Relaxed crystal structures

Ba2Cu2O5 (Pna21), relaxed in r2SCAN+U+rVV10:
{"group": "Pna2_1", "cell": {"a": 10.213, "b": 4.06, "c": 14.057}, "sites": [["Ba", "4a", 0.0382, 0.1555, 0], ["Ba", "4a", 0.2165, 0.1421, 0.3241], ["Cu", "4a", 0.0105, 0.3654, 0.7098], ["Cu", "4a", 0.2332, 0.131, 0.6211], ["O", "4a", 0.0432, 0.6273, 0.3334], ["O", "4a", 0.0834, 0.3505, 0.5901], ["O", "4a", 0.1266, 0.3883, 0.1638], ["O", "4a", 0.1578, 0.1344, 0.7409], ["O", "4a", 0.2119, 0.638, 0.9988]]}

Sr2Cu2O5 (Pna21), relaxed in r2SCAN+U+rVV10:
{"group": "Pna2_1", "cell": {"a": 10.368, "b": 3.75, "c": 13.311}, "sites": [["Sr", "4a", 0.043, 0.162, 0], ["Sr", "4a", 0.209, 0.1528, 0.3278], ["Cu", "4a", 0.012, 0.3624, 0.7128], ["Cu", "4a", 0.2355, 0.1344, 0.6205], ["O", "4a", 0.0506, 0.6479, 0.3403], ["O", "4a", 0.0834, 0.3454, 0.5856], ["O", "4a", 0.1251, 0.3771, 0.1653], ["O", "4a", 0.1627, 0.1429, 0.7481], ["O", "4a", 0.2015, 0.657, 0.994]]}

Ca2Cu2O5 (Pna21), relaxed in r2SCAN+U+rVV10:
{"group": "Pna2_1", "cell": {"a": 10.277, "b": 3.477, "c": 12.642}, "sites": [["Ca", "4a", 0.0446, 0.161, 0], ["Ca", "4a", 0.2066, 0.1553, 0.3341], ["Cu", "4a", 0.0117, 0.3702, 0.7176], ["Cu", "4a", 0.2369, 0.1248, 0.6217], ["O", "4a", 0.0585, 0.6529, 0.3493], ["O", "4a", 0.0831, 0.3489, 0.5833], ["O", "4a", 0.1245, 0.3373, 0.1684], ["O", "4a", 0.1646, 0.1405, 0.7566], ["O", "4a", 0.1926, 0.6582, 0.991]]}

Ba2Ag2O5 (Pna21), relaxed in r2SCAN+U+rVV10:
{"group": "Pna2_1", "cell": {"a": 11.152, "b": 3.997, "c": 14.216}, "sites": [["Ba", "4a", 0.039, 0.1443, 0], ["Ba", "4a", 0.2123, 0.1338, 0.3315], ["Ag", "4a", 0.0118, 0.3766, 0.7158], ["Ag", "4a", 0.2362, 0.1203, 0.6235], ["O", "4a", 0.0541, 0.6237, 0.3451], ["O", "4a", 0.0868, 0.3642, 0.5858], ["O", "4a", 0.1243, 0.3459, 0.1675], ["O", "4a", 0.1588, 0.1198, 0.754], ["O", "4a", 0.1965, 0.6391, 0.9958]]}

Ra2Cu2O5 (Pna21), relaxed in r2SCAN+U+rVV10:
{"group": "Pna2_1", "cell": {"a": 10.206, "b": 4.213, "c": 14.394}, "sites": [["Ra", "4a", 0.0367, 0.1586, 0], ["Ra", "4a", 0.2196, 0.1437, 0.3215], ["Cu", "4a", 0.0095, 0.3629, 0.7075], ["Cu", "4a", 0.2319, 0.1336, 0.6205], ["O", "4a", 0.0412, 0.6265, 0.3289], ["O", "4a", 0.0831, 0.3506, 0.5908], ["O", "4a", 0.1278, 0.3989, 0.1625], ["O", "4a", 0.1558, 0.1348, 0.7371], ["O", "4a", 0.2157, 0.6362, 1.0003]]}

Sr2Ag2O5 (Pna21), relaxed in r2SCAN+U+rVV10:
{"group": "Pna2_1", "cell": {"a": 11.105, "b": 3.706, "c": 13.528}, "sites": [["Sr", "4a", 0.041, 0.1384, 0], ["Sr", "4a", 0.2097, 0.1299, 0.3356], ["Ag", "4a", 0.0118, 0.3848, 0.7204], ["Ag", "4a", 0.237, 0.1105, 0.6234], ["O", "4a", 0.0611, 0.6236, 0.3539], ["O", "4a", 0.0857, 0.368, 0.5829], ["O", "4a", 0.1239, 0.3112, 0.1698], ["O", "4a", 0.1613, 0.1167, 0.7618], ["O", "4a", 0.1889, 0.6366, 0.9916]]}

Ra2Ag2O5 (Pna21), relaxed in r2SCAN+U+rVV10:
{"group": "Pna2_1", "cell": {"a": 11.146, "b": 4.149, "c": 14.581}, "sites": [["Ra", "4a", 0.0376, 0.1502, 0], ["Ra", "4a", 0.2146, 0.1388, 0.3284], ["Ag", "4a", 0.0113, 0.3726, 0.713], ["Ag", "4a", 0.2356, 0.1251, 0.6225], ["O", "4a", 0.0516, 0.6267, 0.34], ["O", "4a", 0.0866, 0.3627, 0.5863], ["O", "4a", 0.1251, 0.3598, 0.1658], ["O", "4a", 0.1578, 0.123, 0.7495], ["O", "4a", 0.2, 0.64, 0.9971]]}
